Ag3InAl2Se6 (I-42d)

Ag3InAl2Se6 was built from Ag3InAl2Se6 (I-4; itself a constructed crystal) by rearranging the Al and In atoms into a pattern of space group I-42d.

Method
VASP relaxed the cell in HSE06, with PBE PAW potentials (Al, Se, Ag, In_d), a 450 eV cutoff, Gaussian smearing of 0.02 eV, 25% exact exchange screened at 0.2 1/Å, and energies, forces and stresses corrected to twice the k-points along each axis by r2SCAN's change. A copy was also relaxed with r2SCAN (VASP), the machine-learned potential MACE-MPA-0 and PBEsol (VASP).

Computing times, on virtual CPUs of a shared Intel Xeon server
Method | k-points | One run
HSE06 (VASP) | 2×2×2 | 9.8 min on 16 CPUs
PBEsol (VASP) | 4×4×4 | 2.4 min on 4 CPUs
r2SCAN (VASP) | 4×4×4 | 3.2 min on 8 CPUs
HSEsol (VASP) | 2×2×2 | 4.6 min on 16 CPUs
MACE-MPA-0 | n/a | under 1 s on 1 CPU
One run is the wall time to compute the 24-atom cell from scratch, at fixed geometry with those k-points, plus any analysis of its bands, orbitals and charges, which differs between methods. Semilocal runs correct the energies, forces and stresses of HSE06 (VASP) for a coarse k-mesh, and a single run's time leaves them out.

The HSE06 k-mesh is coarse, which can put its gap about 0.1 eV off.

Structure
Tetragonal, I-42d (No. 122), with a = 6.053 Å, c = 33.896 Å
Al 8c (0, 0, 0.1649)
In 4b (0, 0, 1/2)
Se 16e (0.236, 0.275, 0.0449), 8d (1/4, 0.287, 0.3750)
Ag 8c (0, 0, 0.3348), 4a (0, 0, 0)

Al has 4 Se at 2.40 to 2.41 Å; In has 4 Se at 2.59 Å; Ag has 4 Se at 2.67 to 2.68 Å.

Stability
At 0 K, MACE-MPA-0 finds no imaginary vibration at the zone centre.

Properties
Property | HSE06 | r2SCAN | MACE-MPA-0 | PBEsol
Band gap (eV) | 1.81 | 1.23 | n/a | 0.62
Formation energy (eV/atom) | −0.702 | −0.670 | −0.570 | −0.504
Volume per atom (Å³) | 25.87 | 25.71 | 26.59 | 25.13
Bulk modulus (GPa) | n/a | n/a | 47 | n/a
Harmonic-mean electron mass (m_e) | n/a | 0.141 | n/a | 0.087
Harmonic-mean hole mass (m_e) | n/a | 0.42 | n/a | 0.24

In HSE06 the gap is direct; the valence edge is mainly Se p and Ag d; the conduction edge is mainly Se s and Ag s.